Relaxed point defects in CaSn2P2 (P63/mmc)

Each is one defect in a periodic cell, named by the atoms that it adds and removes. Nearby atoms may have rearranged, and its site needn't be the most stable one. Unless it was free, the lattice is the bulk crystal's, which may come from another functional.

Te in place of one P atom (Ca14P27Sn28Te, charge -1), relaxed in r2SCAN+rVV10:
70
Lattice="7.836 6.7862 0 9.795 -3.3931 0 -3.918 0 -21.569" pbc="T T T"
P 3.918 -2.262 -19.75
P 9.796 1.133 -19.754
P 3.916 4.524 -19.753
P 7.835 4.525 -19.751
P -1.96 1.132 -19.749
P 1.957 1.134 -19.749
P 5.879 1.133 -19.748
Sn 1.968 -1.137 -18.328
Sn 5.888 -1.137 -18.325
Sn 0.01 2.261 -18.325
Sn 3.927 2.257 -18.326
Sn 7.849 2.257 -18.326
Sn 11.764 2.255 -18.326
Sn 5.886 5.649 -18.327
Sn 1.995 -1.127 -14.04
Sn 5.912 -1.14 -14.05
Sn 9.823 -1.14 -14.046
Sn 7.865 2.248 -14.047
Sn 3.957 2.251 -14.03
Sn 11.795 2.255 -14.047
Sn 5.895 5.656 -14.047
P 7.841 -2.263 -12.607
P 1.971 1.135 -12.61
P 5.908 1.112 -12.607
P 9.822 1.132 -12.627
P 3.932 4.519 -12.611
P 7.845 4.525 -12.642
P 11.777 4.529 -12.61
Ca 0.007 -0.019 -10.787
Ca 3.921 0.028 -10.808
Ca 7.913 -0.004 -10.814
Ca 11.76 0.005 -10.755
Ca 5.911 3.382 -10.792
Ca 9.783 3.405 -10.798
Ca 13.706 3.353 -10.803
P 1.981 -1.134 -9.007
P 7.848 2.226 -8.966
P 3.946 2.301 -8.991
P 11.702 2.3 -8.961
P 5.876 5.65 -8.983
P 9.853 -1.19 -8.93
Te 5.971 -1.131 -8.542
Sn 9.761 1.093 -7.557
Sn 3.884 4.549 -7.565
Sn 2.041 1.085 -7.543
Sn 7.765 4.491 -7.536
Sn 8.287 -2.574 -7.288
Sn 5.845 1.688 -7.274
Sn 11.363 4.352 -7.341
Sn 7.82 -2.245 -3.257
Sn 1.94 1.13 -3.282
Sn 5.868 1.133 -3.266
Sn 9.783 1.138 -3.266
Sn 13.703 1.131 -3.284
Sn 7.82 4.525 -3.295
Sn 11.751 4.538 -3.26
P 3.917 2.256 -1.854
P 15.671 2.265 -1.859
P 9.791 5.653 -1.851
P 5.877 -1.128 -1.824
P 9.796 -1.13 -1.839
P 7.837 2.263 -1.843
P 11.755 2.26 -1.849
Ca -0.001 -0.001 -0.017
Ca 3.914 0.002 -0.013
Ca 7.838 0.003 -0.009
Ca 11.756 -0.001 -0.017
Ca 5.876 3.394 -0.021
Ca 9.796 3.394 -0.015
Ca 13.713 3.392 -0.017

Te in place of one P atom (Ca14P27Sn28Te, atomic moments summing to 0.4 μB), relaxed in r2SCAN+rVV10:
70
Lattice="7.836 6.7862 0 9.795 -3.3931 0 -3.918 0 -21.569" pbc="T T T"
P 3.918 -2.264 -19.743
P -1.96 1.13 -19.743
P 1.958 1.131 -19.745
P 5.879 1.131 -19.744
P 9.796 1.13 -19.749
P 3.917 4.523 -19.748
P 7.834 4.524 -19.746
Sn 1.963 -1.14 -18.327
Sn 5.884 -1.14 -18.325
Sn 0.007 2.255 -18.326
Sn 3.923 2.254 -18.327
Sn 7.844 2.254 -18.328
Sn 11.76 2.25 -18.327
Sn 5.881 5.645 -18.326
Sn 1.977 -1.125 -14.042
Sn 5.888 -1.13 -14.044
Sn 9.798 -1.132 -14.046
Sn 3.935 2.251 -14.037
Sn 7.836 2.253 -14.046
Sn 11.774 2.271 -14.048
Sn 5.876 5.662 -14.048
P 7.825 -2.253 -12.611
P 1.954 1.143 -12.619
P 5.884 1.123 -12.602
P 9.805 1.143 -12.636
P 3.917 4.524 -12.623
P 7.831 4.532 -12.646
P 11.763 4.541 -12.608
Ca -0.011 -0.009 -10.802
Ca 3.893 0.041 -10.812
Ca 7.896 0.01 -10.826
Ca 11.751 0.012 -10.778
Ca 5.895 3.394 -10.801
Ca 9.776 3.416 -10.809
Ca 13.698 3.355 -10.82
P 9.836 -1.174 -8.953
P 1.959 -1.12 -8.998
P 7.842 2.241 -8.984
P 3.935 2.312 -8.982
P 11.699 2.296 -8.976
P 5.862 5.66 -8.98
Te 5.93 -1.126 -8.549
Sn 2.025 1.116 -7.555
Sn 9.758 1.103 -7.571
Sn 13.666 1.177 -7.563
Sn 7.776 4.506 -7.563
Sn 8.254 -2.524 -7.315
Sn 5.859 1.673 -7.295
Sn 11.351 4.34 -7.348
Sn 1.948 1.135 -3.267
Sn 9.79 1.138 -3.26
Sn 13.707 1.136 -3.268
Sn 7.826 4.529 -3.278
Sn 7.819 -2.245 -3.243
Sn 5.871 1.126 -3.249
Sn 11.761 4.539 -3.246
P 5.877 -1.13 -1.813
P 9.795 -1.132 -1.839
P 3.917 2.259 -1.847
P 7.836 2.262 -1.843
P 11.755 2.261 -1.843
P 15.673 2.263 -1.848
P 9.793 5.652 -1.847
Ca 3.913 0.001 -0.004
Ca 7.839 0.002 -0.002
Ca 11.755 -0.002 -0.01
Ca 5.877 3.392 -0.013
Ca 9.795 3.393 -0.01
Ca 13.714 3.39 -0.005
Ca 7.836 6.785 -0.01

Te in place of one P atom (Ca32P63Sn64Te, charge +1), relaxed in r2SCAN+rVV10:
160
Lattice="15.672 0 0 7.836 13.5723 0 0 0 21.569" pbc="T T T"
Ca 11.753 -0.001 -0.001
Ca 1.964 3.396 0.006
Ca 13.709 3.395 0.007
Ca 15.672 6.787 -0.001
Ca 13.714 10.179 -0.002
Ca 7.836 13.566 0.006
Ca 11.756 13.571 -0.001
P 1.959 1.125 1.829
P 5.876 1.127 1.827
P 9.793 1.127 1.827
P 13.709 1.124 1.83
P 3.919 4.522 1.828
P 7.834 4.521 1.828
P 11.748 4.521 1.83
P 15.669 4.522 1.83
P 5.875 7.911 1.828
P 9.792 7.911 1.828
P 13.71 7.912 1.827
P 17.63 7.912 1.827
P 7.834 11.302 1.829
P 11.752 11.305 1.827
P 15.67 11.306 1.827
P 19.588 11.305 1.827
Sn 3.921 2.26 3.245
Sn 7.837 2.26 3.245
Sn 11.753 2.26 3.246
Sn 15.673 2.26 3.242
Sn 5.879 5.653 3.249
Sn 13.712 5.654 3.247
Sn 17.633 5.653 3.245
Sn 7.836 9.043 3.249
Sn 11.754 9.046 3.246
Sn 15.673 9.045 3.243
Sn 19.591 9.045 3.245
Sn 9.796 12.437 3.245
Sn 13.714 12.439 3.244
Sn 17.632 12.439 3.244
Sn 21.55 12.436 3.246
Sn 9.793 5.653 3.25
Sn 3.905 2.256 7.512
Sn 7.83 2.276 7.503
Sn 11.759 2.268 7.52
Sn 15.667 2.27 7.522
Sn 5.892 5.665 7.495
Sn 9.785 5.671 7.5
Sn 13.724 5.659 7.521
Sn 17.621 5.656 7.519
Sn 7.835 9.037 7.497
Sn 11.749 9.048 7.508
Sn 15.671 9.052 7.503
Sn 19.594 9.055 7.503
Sn 13.703 12.444 7.503
Sn 9.79 12.451 7.519
Sn 17.625 12.451 7.502
Sn 21.539 12.458 7.517
P 5.869 1.135 8.927
P 9.786 1.142 8.926
P 3.928 4.528 8.915
P 7.835 4.533 8.934
P 11.741 4.538 8.926
P 5.877 7.916 8.929
P 9.787 7.919 8.937
P 13.71 7.92 8.933
P 17.632 7.92 8.927
P 7.825 11.297 8.92
P 11.743 11.308 8.932
P 15.663 11.314 8.918
P 19.582 11.314 8.93
P 1.939 1.138 8.96
P 13.718 1.142 8.963
P 15.67 4.512 8.966
Ca 7.832 0.002 10.741
Ca 11.735 0.004 10.747
Ca 2.023 3.433 10.722
Ca 5.888 3.402 10.749
Ca 13.651 3.435 10.728
Ca 3.926 6.796 10.746
Ca 13.714 10.192 10.747
Ca 17.618 10.19 10.743
Ca 21.539 10.175 10.75
Ca 7.829 13.505 10.72
Ca 11.758 13.571 10.749
Ca 9.787 3.407 10.754
Ca 7.834 6.793 10.773
Ca 11.746 6.804 10.757
Ca 15.675 6.804 10.751
Ca 9.792 10.174 10.755
P 3.941 2.263 12.596
P 7.839 2.279 12.57
P 11.738 2.263 12.595
P 5.871 5.66 12.599
P 9.804 5.667 12.603
P 13.71 5.68 12.596
P 17.637 5.681 12.59
P 7.832 9.067 12.601
P 11.755 9.059 12.586
P 15.671 9.063 12.585
P 19.591 9.054 12.571
P 9.801 12.439 12.59
P 21.531 12.439 12.59
P 13.717 12.452 12.583
P 17.623 12.45 12.582
Te 15.68 2.274 12.974
Sn 5.923 1.138 13.998
Sn 9.748 1.138 14
Sn 3.917 4.531 14.021
Sn 7.836 4.531 14.016
Sn 11.752 4.529 14.024
Sn 5.868 7.924 14.015
Sn 9.79 7.931 14.022
Sn 13.697 7.958 14.007
Sn 17.649 7.961 13.999
Sn 7.828 11.319 14.021
Sn 11.772 11.289 14.002
Sn 15.667 11.32 14.009
Sn 19.56 11.281 13.996
Sn 2.332 0.912 14.221
Sn 13.345 0.924 14.22
Sn 15.671 4.968 14.222
Sn 1.946 1.141 18.33
Sn 5.877 1.131 18.313
Sn 9.795 1.132 18.316
Sn 13.726 1.141 18.33
Sn 3.918 4.525 18.316
Sn 7.836 4.526 18.318
Sn 11.754 4.526 18.318
Sn 15.671 4.51 18.329
Sn 5.878 7.92 18.318
Sn 9.795 7.918 18.319
Sn 13.715 7.921 18.315
Sn 17.63 7.921 18.315
Sn 7.837 11.311 18.316
Sn 11.757 11.311 18.316
Sn 15.672 11.311 18.318
Sn 19.589 11.312 18.314
P 3.918 2.264 19.732
P 7.838 2.264 19.732
P 11.76 2.265 19.732
P 5.878 5.658 19.733
P 9.799 5.658 19.735
P 13.719 5.657 19.731
P 17.63 5.657 19.73
P 7.84 9.054 19.735
P 11.758 9.052 19.733
P 15.675 9.051 19.735
P 19.592 9.053 19.732
P 9.798 12.449 19.73
P 13.716 12.446 19.734
P 17.635 12.445 19.733
P 21.553 12.448 19.73
P 15.675 2.266 19.761
Ca 7.837 -0.001 21.567
Ca 5.878 3.392 21.566
Ca 9.794 3.392 21.567
Ca 3.918 6.787 21.565
Ca 7.836 6.785 21.567
Ca 11.755 6.786 21.567
Ca 5.877 10.179 21.566
Ca 9.797 10.179 21.567
Ca 17.631 10.179 21.567

Te in place of one P atom (Ca14P27Sn28Te, charge +1), relaxed in HSE06:
70
Lattice="7.836 6.7862 0 9.795 -3.3931 0 -3.918 0 -21.569" pbc="T T T"
Ca -0.004 0.002 -21.563
Ca 3.922 0.001 -21.565
Ca 9.794 3.389 -21.564
P 3.918 -2.264 -19.732
P -1.961 1.131 -19.732
P 1.959 1.131 -19.735
P 5.877 1.131 -19.735
P 9.793 1.128 -19.738
P 3.917 4.524 -19.737
P 7.833 4.523 -19.734
Sn 1.962 -1.141 -18.33
Sn 5.881 -1.14 -18.328
Sn 11.757 2.249 -18.331
Sn 0.006 2.253 -18.331
Sn 3.923 2.254 -18.331
Sn 7.841 2.252 -18.33
Sn 5.88 5.644 -18.329
Sn 1.974 -1.14 -14.059
Sn 5.88 -1.131 -14.062
Sn 9.785 -1.137 -14.064
Sn 3.935 2.238 -14.061
Sn 7.824 2.251 -14.061
Sn 11.771 2.279 -14.064
Sn 5.882 5.661 -14.067
P 9.803 1.144 -12.659
P 3.92 4.519 -12.653
P 7.832 4.528 -12.655
P 7.818 -2.251 -12.625
P 1.951 1.137 -12.648
P 5.878 1.12 -12.612
P 11.768 4.544 -12.618
Ca 7.893 0.022 -10.858
Ca 13.707 3.345 -10.859
Ca -0.018 -0.005 -10.832
Ca 3.879 0.042 -10.84
Ca 1.962 3.395 -10.823
Ca 5.889 3.394 -10.827
Ca 9.793 3.419 -10.836
P 9.822 -1.156 -8.975
P 1.953 -1.101 -8.974
P 3.941 2.299 -8.955
P 7.851 2.264 -8.998
P 11.721 2.265 -8.988
P 5.86 5.662 -8.964
Te 5.897 -1.141 -8.536
Sn 9.77 1.106 -7.57
Sn 7.824 4.535 -7.601
Sn 2.006 1.158 -7.547
Sn 13.665 1.189 -7.549
Sn 11.366 4.312 -7.351
Sn 8.227 -2.461 -7.325
Sn 5.905 1.563 -7.341
Sn 1.958 1.14 -3.25
Sn 9.789 1.139 -3.251
Sn 7.831 4.535 -3.252
Sn 7.818 -2.247 -3.231
Sn 5.871 1.128 -3.231
Sn 13.711 1.142 -3.248
Sn 11.761 4.54 -3.233
P 9.795 -1.133 -1.85
P 5.876 -1.131 -1.821
P 3.919 2.263 -1.846
P 7.836 2.262 -1.849
P 11.754 2.262 -1.85
P 15.674 2.265 -1.846
P 9.798 5.654 -1.849
Ca 0.001 0 -0.001
Ca 11.753 -0.001 -0.003
Ca 5.878 3.393 -0.002
Ca 9.795 3.393 -0.003

Te in place of one P atom (Ca14P27Sn28Te, atomic moments summing to 0.4 μB), relaxed in HSE06:
70
Lattice="7.836 6.7862 0 9.795 -3.3931 0 -3.918 0 -21.569" pbc="T T T"
P 3.919 -2.265 -19.74
P -1.962 1.13 -19.74
P 1.958 1.132 -19.741
P 5.878 1.131 -19.741
P 9.795 1.127 -19.745
P 3.917 4.522 -19.745
P 7.834 4.523 -19.743
Sn 1.963 -1.141 -18.334
Sn 5.882 -1.14 -18.329
Sn 11.759 2.249 -18.334
Sn 0.005 2.253 -18.332
Sn 3.923 2.253 -18.333
Sn 7.844 2.252 -18.333
Sn 5.88 5.644 -18.333
Sn 1.975 -1.125 -14.035
Sn 5.888 -1.133 -14.048
Sn 9.792 -1.135 -14.037
Sn 3.937 2.247 -14.03
Sn 7.835 2.249 -14.043
Sn 11.776 2.271 -14.035
Sn 5.875 5.661 -14.045
P 7.821 -2.255 -12.615
P 1.956 1.145 -12.622
P 5.887 1.119 -12.607
P 9.804 1.143 -12.638
P 3.921 4.522 -12.624
P 7.829 4.529 -12.647
P 11.765 4.544 -12.615
Ca -0.014 -0.004 -10.798
Ca 3.9 0.036 -10.806
Ca 7.894 0.005 -10.818
Ca 11.75 0.016 -10.774
Ca 5.894 3.386 -10.791
Ca 9.781 3.415 -10.803
Ca 13.695 3.36 -10.811
P 1.952 -1.116 -9.002
P 7.846 2.237 -8.977
P 3.925 2.308 -8.98
P 11.703 2.295 -8.969
P 5.861 5.659 -8.979
P 9.841 -1.166 -8.948
Te 5.944 -1.128 -8.53
Sn 2.023 1.111 -7.562
Sn 9.764 1.109 -7.572
Sn 13.675 1.167 -7.569
Sn 7.764 4.502 -7.562
Sn 11.348 4.348 -7.374
Sn 8.255 -2.522 -7.336
Sn 5.854 1.699 -7.303
Sn 1.95 1.138 -3.262
Sn 9.789 1.138 -3.256
Sn 13.708 1.139 -3.263
Sn 7.828 4.531 -3.269
Sn 7.819 -2.244 -3.242
Sn 5.872 1.128 -3.246
Sn 11.761 4.539 -3.243
P 3.918 2.26 -1.852
P 15.673 2.265 -1.853
P 9.795 5.654 -1.852
P 5.877 -1.13 -1.817
P 9.794 -1.132 -1.844
P 7.836 2.262 -1.849
P 11.755 2.261 -1.848
Ca 3.914 0.002 -0.005
Ca 7.839 0.002 -0.003
Ca 11.754 -0.002 -0.012
Ca 5.878 3.393 -0.015
Ca 9.795 3.393 -0.013
Ca 13.713 3.389 -0.006
Ca 7.836 6.784 -0.012

Te in place of one P atom (Ca14P27Sn28Te, charge -1), loosely relaxed in HSE06:
70
Lattice="7.836 6.7862 0 9.795 -3.3931 0 -3.918 0 -21.569" pbc="T T T"
P 3.917 -2.263 -19.75
P 9.796 1.132 -19.754
P 3.916 4.524 -19.752
P 7.835 4.525 -19.751
P -1.961 1.133 -19.749
P 1.957 1.134 -19.748
P 5.88 1.133 -19.748
Sn 1.967 -1.138 -18.34
Sn 5.884 -1.138 -18.336
Sn 0.008 2.259 -18.336
Sn 3.927 2.257 -18.338
Sn 7.849 2.255 -18.339
Sn 11.762 2.253 -18.338
Sn 5.884 5.649 -18.34
Sn 1.993 -1.127 -14.024
Sn 5.912 -1.145 -14.041
Sn 9.821 -1.139 -14.032
Sn 3.956 2.248 -14.02
Sn 7.864 2.242 -14.035
Sn 11.801 2.254 -14.032
Sn 5.893 5.654 -14.034
P 7.842 -2.264 -12.612
P 1.973 1.138 -12.612
P 5.908 1.11 -12.612
P 9.825 1.133 -12.629
P 3.936 4.514 -12.611
P 7.844 4.521 -12.642
P 11.777 4.53 -12.617
Ca 0.006 -0.014 -10.781
Ca 3.927 0.024 -10.8
Ca 7.912 -0.007 -10.807
Ca 5.913 3.375 -10.779
Ca 9.787 3.404 -10.788
Ca 13.703 3.358 -10.796
Ca 11.761 0.009 -10.748
P 1.975 -1.132 -9.011
P 7.851 2.218 -8.958
P 3.939 2.3 -8.986
P 11.708 2.301 -8.954
P 5.872 5.649 -8.981
P 9.86 -1.181 -8.925
Te 5.982 -1.131 -8.527
Sn 2.041 1.077 -7.557
Sn 9.771 1.101 -7.566
Sn 3.89 4.542 -7.572
Sn 7.749 4.484 -7.538
Sn 11.361 4.36 -7.368
Sn 8.284 -2.567 -7.319
Sn 5.84 1.702 -7.288
Sn 1.939 1.129 -3.274
Sn 5.868 1.138 -3.258
Sn 9.783 1.14 -3.254
Sn 13.705 1.13 -3.274
Sn 7.819 4.527 -3.291
Sn 11.749 4.54 -3.252
Sn 7.822 -2.245 -3.248
P 3.916 2.256 -1.856
P 11.757 2.262 -1.851
P 15.671 2.265 -1.861
P 9.789 5.653 -1.853
P 5.877 -1.127 -1.826
P 9.796 -1.13 -1.841
P 7.836 2.266 -1.845
Ca -0.001 -0.001 -0.02
Ca 3.914 0.001 -0.015
Ca 7.837 0.004 -0.012
Ca 11.755 0 -0.021
Ca 5.877 3.395 -0.025
Ca 9.797 3.394 -0.019
Ca 13.712 3.392 -0.02

One P vacancy (Ca14P27Sn28, charge -1), relaxed in r2SCAN+rVV10:
69
Lattice="7.836 6.7862 0 9.795 -3.3931 0 -3.918 0 -21.569" pbc="T T T"
P 3.912 -2.261 -19.776
P -1.961 1.13 -19.774
P 1.958 1.128 -19.783
P 5.871 1.128 -19.78
P 9.794 1.128 -19.782
P 3.91 4.522 -19.78
P 7.831 4.523 -19.774
Sn 1.959 -1.138 -18.351
Sn 5.877 -1.139 -18.353
Sn 7.839 2.248 -18.357
Sn 0.006 2.252 -18.356
Sn 3.918 2.251 -18.356
Sn 11.753 2.252 -18.355
Sn 5.874 5.643 -18.354
Sn 5.886 -1.171 -13.972
Sn 9.781 -1.163 -13.967
Sn 3.911 2.227 -13.968
Sn 7.827 2.25 -13.97
Sn 11.761 2.264 -13.959
Sn 5.89 5.635 -13.969
Sn 1.982 -1.151 -13.949
P 1.946 1.128 -12.552
P 5.871 1.104 -12.561
P 9.778 1.123 -12.575
P 3.917 4.509 -12.565
P 7.841 4.51 -12.553
P 7.824 -2.291 -12.537
P 11.783 4.528 -12.517
Ca 0.024 -0.041 -10.661
Ca 7.828 -0.019 -10.735
Ca 11.716 0.044 -10.67
Ca 3.885 0.074 -10.712
Ca 13.736 3.304 -10.683
Ca 5.878 3.371 -10.691
Ca 9.812 3.399 -10.667
P 9.727 -1.155 -8.968
P 7.833 2.179 -8.984
P 2.098 -1.143 -8.858
P 3.855 2.316 -8.925
P 11.75 2.37 -8.866
P 5.941 5.585 -8.829
Sn 7.536 -2.169 -7.777
Sn 4.504 -1.767 -7.732
Sn 1.908 1.123 -7.525
Sn 9.792 1.135 -7.545
Sn 5.778 1.245 -7.467
Sn 7.864 4.328 -7.459
Sn 3.876 4.534 -7.491
Sn 7.829 -2.26 -3.312
Sn 1.947 1.129 -3.291
Sn 5.867 1.128 -3.34
Sn 9.799 1.138 -3.297
Sn 13.702 1.146 -3.301
Sn 7.831 4.544 -3.296
Sn 11.736 4.522 -3.302
P 5.872 -1.147 -1.879
P 9.789 -1.135 -1.869
P 3.923 2.258 -1.887
P 7.827 2.257 -1.894
P 11.747 2.262 -1.852
P 15.668 2.263 -1.866
P 9.798 5.654 -1.851
Ca 3.92 -0.003 -0.05
Ca 7.828 -0.003 -0.06
Ca 11.752 -0.006 -0.051
Ca 5.875 3.39 -0.058
Ca -0.003 -0.001 -0.045
Ca 9.785 3.389 -0.047
Ca 13.709 3.39 -0.045

One P vacancy (Ca32P63Sn64, charge +1), relaxed in r2SCAN+rVV10:
159
Lattice="15.672 0 0 7.836 13.5723 0 0 0 21.569" pbc="T T T"
Ca 3.918 0 0.008
Ca 7.836 0 0.013
Ca 11.752 0 0.007
Ca 5.874 3.393 0.007
Ca 9.796 3.392 0.007
Ca 7.835 6.787 0.01
Ca 11.756 6.785 0.006
Ca 15.672 6.787 0.005
Ca 19.588 6.786 0.007
Ca 9.794 10.182 0.007
Ca 13.713 10.18 0.011
Ca 17.63 10.18 0.011
Ca 21.548 10.182 0.008
P 1.953 1.129 1.832
P 5.872 1.129 1.839
P 9.792 1.128 1.84
P 13.711 1.129 1.832
P 3.911 4.519 1.832
P 7.832 4.519 1.837
P 11.754 4.519 1.832
P 15.668 4.517 1.829
P 5.873 7.914 1.837
P 9.793 7.914 1.837
P 13.711 7.912 1.837
P 17.627 7.913 1.837
P 7.833 11.31 1.834
P 11.749 11.307 1.839
P 15.668 11.306 1.842
P 19.587 11.307 1.838
Sn 17.628 5.651 3.248
Sn 3.913 2.262 3.251
Sn 7.834 2.262 3.257
Sn 11.756 2.262 3.251
Sn 15.671 2.262 3.251
Sn 5.873 5.652 3.252
Sn 9.797 5.652 3.251
Sn 13.714 5.65 3.25
Sn 7.836 9.049 3.252
Sn 11.753 9.045 3.254
Sn 15.672 9.044 3.256
Sn 19.589 9.046 3.255
Sn 9.792 12.442 3.252
Sn 13.71 12.441 3.257
Sn 17.631 12.44 3.258
Sn 21.549 12.442 3.252
Sn 3.93 2.247 7.612
Sn 7.845 2.255 7.616
Sn 11.759 2.254 7.613
Sn 15.68 2.257 7.588
Sn 5.911 5.67 7.593
Sn 9.77 5.676 7.595
Sn 13.714 5.664 7.599
Sn 17.635 5.66 7.602
Sn 7.839 9.022 7.6
Sn 11.754 9.049 7.618
Sn 19.596 9.046 7.611
Sn 15.675 9.05 7.614
Sn 9.807 12.437 7.614
Sn 13.721 12.437 7.622
Sn 17.635 12.436 7.62
Sn 21.554 12.439 7.615
P 1.948 1.132 9.043
P 5.881 1.127 9.045
P 9.803 1.127 9.042
P 13.735 1.136 9.043
P 3.943 4.531 9
P 7.838 4.517 9.036
P 11.734 4.536 9.001
P 15.671 4.507 9.028
P 5.877 7.915 9.037
P 9.794 7.918 9.042
P 13.714 7.91 9.036
P 17.633 7.909 9.034
P 7.84 11.285 9.019
P 11.754 11.307 9.044
P 15.675 11.303 9.042
P 19.597 11.304 9.038
Ca 2.034 3.437 10.754
Ca 13.648 3.441 10.763
Ca 7.849 13.491 10.784
Ca 5.89 3.388 10.874
Ca 9.795 3.39 10.87
Ca 3.925 6.791 10.869
Ca 7.84 6.785 10.868
Ca 11.754 6.794 10.872
Ca 15.675 6.785 10.86
Ca 5.878 10.172 10.877
Ca 9.807 10.176 10.883
Ca 13.717 10.174 10.871
Ca 17.64 10.173 10.866
Ca 11.761 13.569 10.871
Ca 15.682 13.567 10.872
Ca 19.603 13.57 10.862
P 3.851 2.266 12.692
P 7.849 2.256 12.713
P 11.833 2.265 12.684
P 13.75 5.611 12.696
P 17.605 5.595 12.686
P 5.88 5.651 12.691
P 9.804 5.651 12.691
P 15.683 9.043 12.701
P 19.594 9.049 12.709
P 7.845 9.052 12.697
P 11.766 9.05 12.703
P 13.72 12.441 12.707
P 17.65 12.44 12.697
P 9.786 12.495 12.715
P 21.591 12.5 12.696
Sn 15.678 4.241 13.94
Sn 1.73 1.273 13.962
Sn 13.935 1.26 13.97
Sn 5.853 1.125 14.121
Sn 9.839 1.119 14.123
Sn 3.913 4.521 14.118
Sn 7.841 4.525 14.122
Sn 11.766 4.52 14.113
Sn 5.885 7.909 14.122
Sn 9.803 7.912 14.119
Sn 13.737 7.894 14.122
Sn 17.616 7.886 14.123
Sn 7.844 11.317 14.122
Sn 11.757 11.326 14.133
Sn 15.687 11.305 14.128
Sn 19.607 11.332 14.128
Sn 1.976 1.121 18.301
Sn 5.883 1.131 18.329
Sn 9.788 1.132 18.333
Sn 13.696 1.122 18.301
Sn 3.925 4.53 18.326
Sn 7.835 4.527 18.333
Sn 11.747 4.529 18.326
Sn 15.672 4.547 18.299
Sn 5.877 7.92 18.333
Sn 9.793 7.92 18.333
Sn 13.713 7.925 18.329
Sn 17.632 7.927 18.329
Sn 7.834 11.307 18.326
Sn 11.757 11.311 18.332
Sn 15.671 11.313 18.333
Sn 19.585 11.31 18.332
P 3.919 2.263 19.732
P 11.759 2.263 19.735
P 15.675 2.267 19.684
P 9.797 5.659 19.75
P 13.719 5.658 19.732
P 17.629 5.659 19.731
P 7.838 9.054 19.75
P 11.758 9.053 19.747
P 15.674 9.053 19.746
P 19.591 9.053 19.748
P 9.797 12.449 19.736
P 13.716 12.446 19.748
P 17.631 12.444 19.748
P 21.55 12.449 19.737
P 7.837 2.266 19.75
P 5.879 5.66 19.75
Ca 15.671 0.007 21.565
Ca 13.717 3.39 21.563
Ca 17.626 3.391 21.563
